Relaxed structures from a DFT study of Co substituting for Si at the coincidence interface of Si-terminated CoSi2(111) with Ru(0001)

They can include metastable forms and reference structures, such as a clean host or a free molecule. Learned potentials proposed many of the starting structures, and made any amorphous part.

A periodic cell (Co36Ru52Si69), relaxed in r2SCAN with the first 34 atoms held:
157
Lattice="9.3964 3.255 0 -7.5171 6.51 0 5.6379 -1.085 23.7908" pbc="T T T"
Ru 3.912 2.855 18.976
Ru 2.38 4.944 18.976
Ru 4.955 5.226 18.976
Ru 8.289 0.727 19.127
Ru 1.214 2.445 19.085
Ru 6.659 3.095 19.085
Ru 12.126 3.571 19.127
Ru 7.745 5.472 19.127
Ru 3.374 7.486 19.085
Ru 5.478 0.576 19.239
Ru -0.377 4.727 19.239
Ru 6.146 7.722 19.239
Ru 9.387 3.257 19.702
Si 7.393 1.989 21.032
Si 11.482 2.164 21.032
Si -1.889 5.427 21.043
Si 9.285 5.617 21.032
Si 3.792 1.95 21.06
Si 1.656 5.5 21.06
Si 5.798 5.575 21.06
Co 3.749 4.342 21.362
Co 9.461 1.158 21.522
Co 7.531 4.242 21.522
Co 11.167 4.371 21.522
Co 5.596 1.034 21.928
Co -0.04 4.396 21.928
Co 5.69 7.596 21.928
Si 1.897 3.27 22.482
Si 5.603 3.274 22.482
Si 9.387 3.257 22.494
Si 3.747 6.482 22.482
Si 7.528 0.05 22.628
Si 13.093 3.25 22.628
Si 7.539 6.47 22.628
Si -1.888 5.419 0.13
Si 3.772 2.176 0.175
Si 1.871 5.396 0.177
Si 5.605 5.429 0.178
Si -0.01 2.164 0.372
Si -5.643 5.419 0.369
Si -0.005 8.67 0.368
Co -3.722 4.317 0.983
Co 3.743 4.328 0.971
Co -0.02 4.379 0.983
Co -1.918 7.554 0.98
Co 1.913 1.103 1.084
Co 7.466 4.353 1.082
Co 1.874 7.54 1.085
Si 5.596 3.222 1.794
Si 9.388 3.245 1.829
Si -1.871 3.268 1.828
Si 1.861 3.281 1.815
Si -3.752 6.472 1.824
Si -0.034 6.5 1.832
Si 3.783 6.481 1.799
Si -3.747 4.315 3.319
Si -0.004 4.326 3.318
Si 3.731 4.311 3.302
Si -1.884 7.583 3.315
Si 1.887 1.065 3.373
Si 7.511 4.331 3.367
Si 1.875 7.57 3.371
Co -1.866 3.239 4.129
Co 1.855 3.23 4.129
Co 5.615 3.251 4.093
Co 9.391 3.251 4.118
Co -3.74 6.487 4.124
Co -0.014 6.479 4.133
Co 3.765 6.466 4.095
Si 7.499 2.15 4.824
Si 3.763 8.647 4.818
Si -0.003 2.148 4.949
Si 3.751 2.152 4.88
Si -1.878 5.405 4.923
Si 1.876 5.394 4.9
Si 5.634 5.407 4.902
Si -1.883 3.242 6.365
Si 1.864 3.206 6.426
Si 9.376 3.207 6.387
Si 5.615 3.263 6.383
Si 0.007 6.389 6.432
Si 3.761 6.445 6.389
Si -3.721 6.498 6.41
Co 7.455 2.057 7.1
Co 3.771 8.629 7.09
Co 3.793 2.175 7.205
Co 1.923 5.338 7.236
Co -0.049 2.146 7.315
Co -1.88 5.364 7.282
Co 5.648 5.439 7.275
Si 1.899 1.047 7.792
Si 7.496 4.212 7.788
Si 1.874 7.546 7.837
Si 5.588 1.047 8.036
Si 5.576 7.617 7.985
Si 0.082 4.328 8.103
Si 3.781 4.313 8.08
Co -1.905 3.293 8.775
Si 7.482 2.089 9.347
Si 3.761 8.66 9.342
Si 3.66 2.198 9.507
Si 1.904 5.373 9.541
Si 5.566 5.369 9.582
Si -1.9 5.537 9.564
Co 1.65 1.08 9.965
Co 7.648 4.288 9.959
Co 1.888 7.605 10.072
Co 5.739 7.583 10.439
Co 5.481 1.095 10.5
Co -0.076 4.514 10.484
Co 3.763 4.317 10.644
Si 1.612 3.078 10.918
Si 3.722 6.736 10.937
Si 3.393 0.083 10.959
Si 5.983 3.249 10.959
Si 9.368 3.202 10.995
Si 7.684 6.228 11.049
Si 0.052 6.717 10.966
Ru -1.907 5.447 12.315
Ru 1.362 0.98 12.713
Ru 7.863 3.993 12.722
Ru 2.024 8.096 12.764
Ru 4.119 1.208 12.911
Ru 6.715 1.456 12.87
Ru -0.222 3.234 12.865
Ru 0.84 5.608 12.901
Ru 6.265 6.256 12.911
Ru 4.771 8.376 12.85
Ru 2.544 3.466 12.994
Ru 5.116 3.746 13.008
Ru 3.583 5.835 13.019
Ru 2.737 0.248 14.907
Ru 1.129 2.45 14.939
Ru 6.705 3.021 14.935
Ru 9.386 3.265 14.861
Ru 7.802 5.533 14.916
Ru 0.703 7.269 14.917
Ru 3.431 7.575 14.94
Ru 5.507 0.46 14.96
Ru 3.915 2.708 15.02
Ru -0.496 4.776 14.95
Ru 2.238 5.012 15.023
Ru 5.08 5.305 15.027
Ru 6.235 7.818 14.958
Ru 9.507 1.726 17.039
Ru 2.414 3.378 16.965
Ru 5.253 3.671 16.965
Ru 7.992 3.928 17.034
Ru 10.656 4.132 17.038
Ru 3.573 5.984 16.963
Ru 4.069 1.123 17.052
Ru 6.793 1.43 17.077
Ru -0.301 3.169 17.077
Ru -1.89 5.43 17.129
Ru 0.793 5.677 17.052
Ru 6.375 6.24 17.053
Ru 4.754 8.445 17.077

A periodic cell (Co36Ru52Si69), relaxed in r2SCAN with the first 34 atoms held:
157
Lattice="9.3964 3.255 0 -7.5171 6.51 0 5.6379 -1.085 23.7908" pbc="T T T"
Ru 3.912 2.855 18.976
Ru 2.38 4.944 18.976
Ru 4.955 5.226 18.976
Ru 8.289 0.727 19.127
Ru 1.214 2.445 19.085
Ru 6.659 3.095 19.085
Ru 12.126 3.571 19.127
Ru 7.745 5.472 19.127
Ru 3.374 7.486 19.085
Ru 5.478 0.576 19.239
Ru -0.377 4.727 19.239
Ru 6.146 7.722 19.239
Ru 9.387 3.257 19.702
Si 7.393 1.989 21.032
Si 11.482 2.164 21.032
Si -1.889 5.427 21.043
Si 9.285 5.617 21.032
Si 3.792 1.95 21.06
Si 1.656 5.5 21.06
Si 5.798 5.575 21.06
Co 3.749 4.342 21.362
Co 9.461 1.158 21.522
Co 7.531 4.242 21.522
Co 11.167 4.371 21.522
Co 5.596 1.034 21.928
Co -0.04 4.396 21.928
Co 5.69 7.596 21.928
Si 1.897 3.27 22.482
Si 5.603 3.274 22.482
Si 9.387 3.257 22.494
Si 3.747 6.482 22.482
Si 7.528 0.05 22.628
Si 13.093 3.25 22.628
Si 7.539 6.47 22.628
Si -1.89 5.417 0.127
Si 3.77 2.172 0.176
Si 1.868 5.39 0.176
Si 5.606 5.427 0.176
Si -0.017 2.16 0.369
Si -5.649 5.413 0.368
Si -0.009 8.664 0.368
Co -3.725 4.314 0.977
Co 3.747 4.326 0.967
Co -0.027 4.374 0.982
Co -1.921 7.549 0.981
Co 1.905 1.097 1.08
Co 7.461 4.348 1.085
Co 1.868 7.529 1.085
Si 5.594 3.214 1.803
Si 9.381 3.237 1.822
Si -1.879 3.262 1.836
Si 1.861 3.278 1.794
Si -3.758 6.468 1.818
Si -0.041 6.494 1.842
Si 3.782 6.476 1.797
Si -3.769 4.304 3.309
Si -0.013 4.315 3.318
Si 3.747 4.314 3.299
Si -1.894 7.561 3.313
Si 1.88 1.048 3.363
Si 7.496 4.317 3.373
Si 1.849 7.545 3.373
Co -1.9 3.245 4.138
Co 1.878 3.227 4.092
Co 5.608 3.218 4.102
Co 9.387 3.211 4.104
Co -3.751 6.465 4.109
Co 3.749 6.47 4.098
Co -0.037 6.46 4.156
Si -0.013 2.138 4.822
Si 3.744 2.137 4.896
Si 7.492 2.133 4.855
Si 1.866 5.387 4.885
Si 5.618 5.383 4.89
Si 3.748 8.631 4.863
Si -1.894 5.384 4.961
Si -3.772 6.483 6.333
Si -1.954 3.238 6.432
Si 1.876 3.216 6.387
Si 5.608 3.186 6.405
Si 9.382 3.2 6.384
Si 3.733 6.464 6.397
Si -0.023 6.409 6.451
Co 7.511 2.092 7.147
Co -0.052 2.169 7.095
Co 1.892 5.337 7.208
Co 5.561 5.344 7.213
Co 3.796 8.631 7.187
Co 3.748 2.102 7.257
Co -1.943 5.398 7.31
Si 1.77 1.083 7.811
Si 7.49 4.279 7.839
Si 1.876 7.519 7.917
Si 5.683 1.046 8.019
Si -0.032 4.311 7.999
Si 5.655 7.455 8.028
Si 3.732 4.276 8.062
Co -3.819 6.479 8.701
Si -0.086 2.142 9.345
Si 7.496 2.042 9.411
Si 3.654 8.596 9.431
Si 1.85 5.319 9.492
Si 5.595 5.356 9.512
Si 3.695 2.25 9.559
Co 1.797 1.03 10.037
Co 7.502 4.205 10.07
Co 1.859 7.48 10.226
Co 5.474 0.982 10.386
Co -0.091 4.318 10.367
Co 5.766 7.578 10.377
Co 3.712 4.333 10.644
Si 5.783 3.101 10.927
Si 9.367 3.217 10.943
Si -0.089 6.534 10.87
Si 3.839 6.682 10.93
Si 3.523 -0.031 11.045
Si 1.63 3.053 10.953
Si 7.577 6.247 10.962
Ru -1.867 5.434 12.338
Ru 1.36 0.96 12.737
Ru 6.737 1.426 12.838
Ru 7.885 3.979 12.752
Ru 2.036 8.163 12.82
Ru 4.128 1.225 12.919
Ru -0.258 3.226 12.852
Ru 0.85 5.662 12.862
Ru 6.273 6.264 12.912
Ru 4.772 8.369 12.888
Ru 2.54 3.48 13.006
Ru 5.119 3.754 13.009
Ru 3.59 5.85 13.022
Ru 2.744 0.256 14.921
Ru 5.516 0.468 14.95
Ru 1.116 2.463 14.926
Ru 6.705 3.011 14.925
Ru 9.389 3.28 14.88
Ru -0.487 4.781 14.93
Ru 7.799 5.533 14.915
Ru 0.708 7.273 14.912
Ru 3.919 2.723 15.022
Ru 2.227 5.023 15.019
Ru 5.084 5.321 15.026
Ru 3.428 7.575 14.963
Ru 6.241 7.819 14.973
Ru 2.41 3.383 16.962
Ru 5.258 3.676 16.962
Ru 7.986 3.931 17.035
Ru 10.66 4.143 17.039
Ru 3.573 5.981 16.967
Ru 4.073 1.128 17.051
Ru 6.793 1.43 17.072
Ru 9.504 1.733 17.052
Ru -0.301 3.175 17.074
Ru -1.884 5.436 17.121
Ru 0.792 5.68 17.052
Ru 6.379 6.241 17.053
Ru 4.756 8.448 17.081

A periodic cell (Co36Ru52Si69, net moment 1.9 μB), relaxed in r2SCAN with the first 34 atoms held:
157
Lattice="9.3964 3.255 0 -7.5171 6.51 0 5.6379 -1.085 23.7908" pbc="T T T"
Ru 3.912 2.855 18.976
Ru 2.38 4.944 18.976
Ru 4.955 5.226 18.976
Ru 8.289 0.727 19.127
Ru 1.214 2.445 19.085
Ru 6.659 3.095 19.085
Ru 12.126 3.571 19.127
Ru 7.745 5.472 19.127
Ru 3.374 7.486 19.085
Ru 5.478 0.576 19.239
Ru -0.377 4.727 19.239
Ru 6.146 7.722 19.239
Ru 9.387 3.257 19.702
Si 7.393 1.989 21.032
Si 11.482 2.164 21.032
Si -1.889 5.427 21.043
Si 9.285 5.617 21.032
Si 3.792 1.95 21.06
Si 1.656 5.5 21.06
Si 5.798 5.575 21.06
Co 3.749 4.342 21.362
Co 9.461 1.158 21.522
Co 7.531 4.242 21.522
Co 11.167 4.371 21.522
Co 5.596 1.034 21.928
Co -0.04 4.396 21.928
Co 5.69 7.596 21.928
Si 1.897 3.27 22.482
Si 5.603 3.274 22.482
Si 9.387 3.257 22.494
Si 3.747 6.482 22.482
Si 7.528 0.05 22.628
Si 13.093 3.25 22.628
Si 7.539 6.47 22.628
Si -1.861 5.439 0.133
Si 3.8 2.197 0.179
Si 1.9 5.417 0.178
Si 5.639 5.453 0.183
Si 0.025 2.186 0.37
Si -5.605 5.442 0.372
Si 0.032 8.695 0.374
Co -3.681 4.343 0.994
Co 0.011 4.402 0.984
Co 3.785 4.361 0.973
Co -1.885 7.579 0.984
Co 1.952 1.124 1.091
Co 7.507 4.378 1.089
Co 1.915 7.565 1.089
Si -1.825 3.294 1.849
Si 1.908 3.311 1.789
Si 5.639 3.251 1.801
Si 9.434 3.273 1.844
Si -3.709 6.502 1.847
Si 0.006 6.529 1.831
Si 3.831 6.517 1.816
Si -3.672 4.369 3.341
Si 0.074 4.377 3.322
Si 3.83 4.38 3.306
Si -1.808 7.621 3.325
Si 1.971 1.112 3.383
Si 7.591 4.38 3.381
Si 1.956 7.631 3.379
Co 1.964 3.295 4.078
Co 5.698 3.291 4.1
Co 9.482 3.297 4.142
Co 0.074 6.536 4.132
Co 3.842 6.541 4.12
Co -1.784 3.295 4.156
Co -3.66 6.537 4.16
Si 7.586 2.205 4.844
Si 0.097 2.213 4.908
Si 3.849 2.206 4.915
Si -1.786 5.457 4.938
Si 1.967 5.46 4.898
Si 5.724 5.461 4.892
Si 3.85 8.711 4.897
Si 2.027 3.302 6.327
Si 5.73 3.314 6.402
Si 9.527 3.315 6.427
Si 0.122 6.522 6.424
Si 3.874 6.551 6.419
Si -1.737 3.313 6.451
Si -3.61 6.582 6.454
Co 7.601 2.2 7.128
Co 5.768 5.496 7.209
Co 3.919 8.727 7.213
Co 0.202 2.265 7.257
Co 3.867 2.261 7.284
Co 2.015 5.407 7.25
Co -1.757 5.479 7.276
Si 1.993 7.632 7.846
Si 7.66 4.391 7.864
Si 2.03 1.088 7.988
Si 5.746 1.124 8.034
Si 0.087 4.436 8.044
Si 3.968 4.446 8.037
Si 5.785 7.631 8.051
Co 2.041 3.335 8.783
Si 7.636 2.186 9.37
Si 5.742 5.451 9.52
Si 3.946 8.833 9.475
Si 0.133 2.228 9.555
Si 4.01 2.246 9.585
Si -1.648 5.414 9.573
Si 2.064 5.551 9.567
Co 7.662 4.346 10.082
Co 2.067 7.772 10.064
Co 2.081 1.348 10.44
Co 5.85 7.601 10.445
Co 5.786 1.021 10.456
Co 0.271 4.39 10.54
Co 3.882 4.381 10.537
Si 3.819 -0.02 10.914
Si 3.847 6.753 10.928
Si 5.998 3.224 10.966
Si 9.504 3.333 10.975
Si 7.724 6.41 10.97
Si 0.324 6.742 11.002
Ru -1.918 5.443 12.405
Ru 1.983 8.099 12.748
Ru 2.373 3.391 12.825
Ru 7.856 3.944 12.761
Ru 4.002 1.208 12.855
Ru 6.726 1.443 12.869
Ru -0.276 3.205 12.915
Ru 10.683 4.191 12.877
Ru 0.822 5.554 12.941
Ru 6.269 6.223 12.881
Ru 4.752 8.375 12.853
Ru 5.056 3.734 12.974
Ru 3.557 5.791 12.976
Ru 2.727 0.227 14.921
Ru 5.482 0.458 14.931
Ru 6.658 2.995 14.927
Ru 9.341 3.229 14.902
Ru 7.768 5.503 14.928
Ru 0.692 7.256 14.929
Ru 3.405 7.549 14.921
Ru 6.214 7.801 14.926
Ru 1.106 2.455 14.953
Ru 3.84 2.716 14.965
Ru -0.527 4.753 14.976
Ru 2.239 4.954 14.987
Ru 5.059 5.297 14.994
Ru 5.219 3.662 16.947
Ru 4.064 1.134 17.037
Ru 9.498 1.705 17.042
Ru 2.406 3.37 16.968
Ru 7.963 3.913 17.038
Ru 10.639 4.123 17.048
Ru 0.796 5.665 17.039
Ru 3.563 5.968 16.951
Ru 6.358 6.231 17.044
Ru 6.777 1.416 17.071
Ru -0.318 3.158 17.076
Ru -1.913 5.429 17.117
Ru 4.746 8.427 17.075

A periodic cell (Co36Ru52Si69), relaxed in r2SCAN with the first 34 atoms held:
157
Lattice="9.3964 3.255 0 -7.5171 6.51 0 5.6379 -1.085 23.7908" pbc="T T T"
Ru 3.912 2.855 18.976
Ru 2.38 4.944 18.976
Ru 4.955 5.226 18.976
Ru 8.289 0.727 19.127
Ru 1.214 2.445 19.085
Ru 6.659 3.095 19.085
Ru 12.126 3.571 19.127
Ru 7.745 5.472 19.127
Ru 3.374 7.486 19.085
Ru 5.478 0.576 19.239
Ru -0.377 4.727 19.239
Ru 6.146 7.722 19.239
Ru 9.387 3.257 19.702
Si 7.393 1.989 21.032
Si 11.482 2.164 21.032
Si -1.889 5.427 21.043
Si 9.285 5.617 21.032
Si 3.792 1.95 21.06
Si 1.656 5.5 21.06
Si 5.798 5.575 21.06
Co 3.749 4.342 21.362
Co 9.461 1.158 21.522
Co 7.531 4.242 21.522
Co 11.167 4.371 21.522
Co 5.596 1.034 21.928
Co -0.04 4.396 21.928
Co 5.69 7.596 21.928
Si 1.897 3.27 22.482
Si 5.603 3.274 22.482
Si 9.387 3.257 22.494
Si 3.747 6.482 22.482
Si 7.528 0.05 22.628
Si 13.093 3.25 22.628
Si 7.539 6.47 22.628
Si -1.893 5.441 0.134
Si 3.767 2.197 0.178
Si 1.869 5.416 0.181
Si 5.604 5.45 0.18
Si -0.014 2.192 0.368
Si -5.652 5.449 0.372
Si -0.012 8.695 0.371
Co -3.732 4.347 0.983
Co -0.025 4.408 0.987
Co 3.744 4.353 0.975
Co -1.925 7.58 0.987
Co 1.905 1.133 1.088
Co 7.463 4.378 1.086
Co 1.868 7.567 1.089
Si -1.879 3.3 1.816
Si 1.857 3.314 1.815
Si 5.594 3.252 1.813
Si 9.382 3.276 1.839
Si -3.761 6.506 1.835
Si -0.041 6.534 1.843
Si 3.778 6.512 1.807
Si -3.773 4.377 3.32
Si -0.015 4.383 3.325
Si 3.736 4.366 3.31
Si -1.898 7.635 3.328
Si 1.872 1.123 3.378
Si 7.494 4.381 3.373
Si 1.86 7.625 3.383
Co -1.9 3.305 4.106
Co 1.86 3.297 4.123
Co 5.609 3.297 4.122
Co 9.376 3.299 4.131
Co -3.762 6.545 4.14
Co -0.029 6.542 4.146
Co 3.752 6.525 4.106
Si 3.744 8.705 4.847
Si -0.02 2.217 4.886
Si 3.74 2.211 4.907
Si 7.49 2.206 4.884
Si -1.898 5.469 4.926
Si 1.862 5.462 4.91
Si 5.617 5.462 4.918
Si -1.929 3.32 6.343
Si 1.864 3.294 6.421
Si 5.6 3.338 6.418
Si 9.349 3.322 6.417
Si -0.016 6.522 6.444
Si 3.752 6.545 6.408
Si -3.745 6.584 6.435
Co 3.739 8.745 7.127
Co 7.447 2.188 7.188
Co -0.081 2.285 7.22
Co 3.766 2.253 7.244
Co 1.91 5.443 7.24
Co -1.903 5.438 7.28
Co 5.632 5.508 7.292
Si 1.84 1.155 7.884
Si 7.488 4.314 7.923
Si 1.861 7.646 7.865
Si 0.05 4.457 8.033
Si 5.55 7.695 7.983
Si 5.599 1.116 8.059
Si 3.758 4.399 8.101
Co -1.908 3.316 8.731
Si 7.496 2.256 9.447
Si 3.783 8.74 9.387
Si -0.005 2.23 9.508
Si 3.743 2.252 9.533
Si 1.859 5.453 9.55
Si -1.898 5.55 9.571
Si 5.517 5.453 9.617
Co 1.854 1.118 10.12
Co 1.882 7.701 10.091
Co 7.492 4.502 10.224
Co -0.113 4.441 10.43
Co 5.747 7.591 10.401
Co 5.572 1.115 10.503
Co 3.689 4.37 10.661
Si 3.577 0.004 10.959
Si 1.658 3.175 10.968
Si 5.816 3.275 10.954
Si 9.367 3.311 10.956
Si 0.09 6.699 10.961
Si 3.708 6.796 10.959
Ru -1.89 5.407 12.332
Ru 1.343 0.938 12.773
Ru -0.316 3.163 12.809
Ru 7.885 3.908 12.814
Ru 6.381 6.169 12.791
Ru 2.012 8.105 12.76
Ru 4.799 8.331 12.835
Ru 4.12 1.188 12.916
Ru 6.729 1.442 12.883
Ru 0.838 5.548 12.884
Ru 2.545 3.444 13.034
Ru 5.103 3.721 13.036
Ru 3.584 5.814 13.013
Ru 2.749 0.225 14.912
Ru 1.094 2.449 14.924
Ru 9.393 3.235 14.886
Ru -0.493 4.728 14.924
Ru 7.798 5.506 14.89
Ru 0.707 7.235 14.91
Ru 3.435 7.558 14.928
Ru 6.256 7.771 14.903
Ru 5.51 0.452 14.959
Ru 3.92 2.679 15.042
Ru 6.695 2.99 14.96
Ru 2.243 5.005 15.021
Ru 5.114 5.333 14.985
Ru 9.513 1.704 17.033
Ru 2.408 3.367 16.962
Ru 5.246 3.684 16.961
Ru 7.993 3.915 17.038
Ru 10.662 4.127 17.038
Ru 0.79 5.663 17.049
Ru 3.588 5.976 16.954
Ru 6.382 6.237 17.047
Ru 4.074 1.105 17.057
Ru 6.797 1.414 17.081
Ru -0.306 3.159 17.076
Ru -1.887 5.414 17.107
Ru 4.763 8.427 17.069

A periodic cell (Co36Ru52Si69, net moment 0.6 μB), relaxed in r2SCAN with the first 34 atoms held:
157
Lattice="9.3964 3.255 0 -7.5171 6.51 0 5.6379 -1.085 23.7908" pbc="T T T"
Ru 3.912 2.855 18.976
Ru 2.38 4.944 18.976
Ru 4.955 5.226 18.976
Ru 8.289 0.727 19.127
Ru 1.214 2.445 19.085
Ru 6.659 3.095 19.085
Ru 12.126 3.571 19.127
Ru 7.745 5.472 19.127
Ru 3.374 7.486 19.085
Ru 5.478 0.576 19.239
Ru -0.377 4.727 19.239
Ru 6.146 7.722 19.239
Ru 9.387 3.257 19.702
Si 7.393 1.989 21.032
Si 11.482 2.164 21.032
Si -1.889 5.427 21.043
Si 9.285 5.617 21.032
Si 3.792 1.95 21.06
Si 1.656 5.5 21.06
Si 5.798 5.575 21.06
Co 3.749 4.342 21.362
Co 9.461 1.158 21.522
Co 7.531 4.242 21.522
Co 11.167 4.371 21.522
Co 5.596 1.034 21.928
Co -0.04 4.396 21.928
Co 5.69 7.596 21.928
Si 1.897 3.27 22.482
Si 5.603 3.274 22.482
Si 9.387 3.257 22.494
Si 3.747 6.482 22.482
Si 7.528 0.05 22.628
Si 13.093 3.25 22.628
Si 7.539 6.47 22.628
Si -1.89 5.418 0.13
Si 3.77 2.176 0.173
Si 1.869 5.394 0.174
Si 5.605 5.431 0.176
Si -0.012 2.161 0.37
Si -5.646 5.419 0.369
Si -0.009 8.666 0.366
Co -3.725 4.319 0.981
Co 3.745 4.332 0.967
Co -0.024 4.374 0.983
Co -1.923 7.549 0.979
Co 1.909 1.101 1.084
Co 7.463 4.35 1.08
Co 1.871 7.536 1.081
Si 5.594 3.218 1.79
Si 9.384 3.241 1.823
Si -1.876 3.264 1.822
Si 1.863 3.281 1.805
Si -3.758 6.47 1.834
Si -0.038 6.497 1.827
Si 3.781 6.482 1.804
Si -3.765 4.324 3.317
Si -0.006 4.317 3.322
Si 3.743 4.321 3.29
Si -1.894 7.559 3.311
Si 1.875 1.058 3.37
Si 7.491 4.309 3.365
Si 1.873 7.556 3.368
Co -1.901 3.23 4.118
Co 1.891 3.233 4.11
Co 5.591 3.216 4.079
Co 9.381 3.222 4.112
Co -3.76 6.488 4.141
Co -0.018 6.476 4.127
Co 3.761 6.47 4.106
Si -0.008 2.148 4.831
Si 7.491 2.135 4.845
Si 3.753 8.639 4.847
Si 3.742 2.131 4.944
Si -1.89 5.392 4.899
Si 1.872 5.398 4.896
Si 5.62 5.389 4.896
Si 5.602 3.225 6.317
Si -1.922 3.218 6.402
Si 1.929 3.233 6.404
Si 9.403 3.22 6.386
Si 3.756 6.432 6.41
Si -3.743 6.492 6.427
Si -0.026 6.459 6.423
Co 0.023 2.202 7.11
Co 3.786 8.609 7.139
Co 7.438 2.14 7.152
Co -1.898 5.351 7.218
Co 1.864 5.37 7.229
Co 3.791 2.157 7.324
Co 5.592 5.33 7.26
Si 1.868 1.041 7.83
Si 7.594 4.343 7.796
Si 1.874 7.565 7.852
Si 5.598 0.958 8.035
Si -0.01 4.339 8.032
Si 5.649 7.516 8.019
Si 3.666 4.299 8.124
Co 5.65 3.215 8.74
Si 7.612 2.064 9.379
Si 0.05 2.194 9.365
Si 3.86 8.691 9.394
Si -1.874 5.397 9.489
Si 1.905 5.406 9.531
Si 5.651 5.438 9.55
Co 7.622 4.251 10.004
Co 1.978 1.143 10.069
Co 1.974 7.636 10.102
Co 5.645 1.019 10.394
Co -0.047 4.437 10.474
Co 5.781 7.519 10.492
Co 3.814 4.351 10.611
Si 3.661 -0.057 10.922
Si 1.71 3.169 10.923
Si 9.506 3.292 10.913
Si 3.768 6.661 10.908
Si 7.653 6.239 10.99
Si 0.119 6.687 10.959
Si 5.991 3.146 11.056
Ru -1.884 5.452 12.298
Ru 7.891 3.97 12.714
Ru 1.342 0.983 12.78
Ru 2.025 8.146 12.765
Ru 4.081 1.215 12.854
Ru 6.737 1.455 12.86
Ru -0.235 3.23 12.872
Ru 0.842 5.606 12.913
Ru 6.275 6.257 12.916
Ru 4.777 8.382 12.865
Ru 2.541 3.471 13.01
Ru 5.107 3.772 13.027
Ru 3.582 5.864 13.028
Ru 2.748 0.258 14.908
Ru 5.495 0.467 14.923
Ru 1.123 2.464 14.948
Ru 6.709 3.023 14.932
Ru 9.385 3.272 14.872
Ru 7.802 5.528 14.913
Ru 0.707 7.274 14.918
Ru 3.425 7.582 14.942
Ru 3.924 2.701 15.02
Ru -0.494 4.777 14.961
Ru 2.244 5.017 15.03
Ru 5.08 5.326 15.035
Ru 6.236 7.819 14.959
Ru 9.504 1.731 17.047
Ru 2.421 3.379 16.966
Ru 5.254 3.675 16.962
Ru 7.991 3.927 17.035
Ru 10.659 4.137 17.038
Ru 3.573 5.991 16.969
Ru 4.075 1.122 17.053
Ru 6.788 1.428 17.073
Ru -0.305 3.17 17.078
Ru -1.89 5.438 17.119
Ru 0.794 5.68 17.053
Ru 6.379 6.242 17.057
Ru 4.755 8.447 17.078
